Relaxed surfaces of RhBi (P4/nmm)

Miller indices refer to the conventional cell with roughly a = 4.0 Å, c = 5.8 Å. A slab's termination, or an adsorbate's site, needn't be the most stable one. Unless it was free, the lattice is the bulk crystal's, which may come from another functional.

A (001) slab (4 Bi and 4 Rh atoms), relaxed in RPBE:
8
Lattice="4.0564 0 0 0 4.0564 0 0 0 24.44" pbc="T T F"
Bi 2.028 0 5.813
Rh 0 0 7.586
Rh 2.028 2.028 7.586
Bi 0 2.028 9.36
Bi 2.028 0 15.08
Rh 0 0 16.853
Rh 2.028 2.028 16.853
Bi 0 2.028 18.627

A (001) slab with CO added as an adsorbate (8 Bi, 1 C, 1 O and 8 Rh atoms), relaxed in RPBE with the first 10 atoms held:
18
Lattice="4.0564 4.0564 0 -4.0564 4.0564 0 0 0 24.44" pbc="T T F"
Bi -2.028 4.056 4.563
Bi 2.028 4.056 4.563
Rh 0 0 6.336
Rh -2.028 2.028 6.336
Rh 2.028 2.028 6.336
Rh 0 4.056 6.336
Bi 0 2.028 8.11
Bi 0 6.085 8.11
Bi -2.028 4.056 13.83
Bi 2.028 4.056 13.83
Rh 0 0 15.598
Rh -2.028 2.028 15.598
Rh 2.028 2.028 15.598
Rh 0 4.056 15.598
Bi 0 2.028 17.366
Bi 0 6.085 17.367
C 0.18 1.913 21.947
O 0.201 2.994 22.307
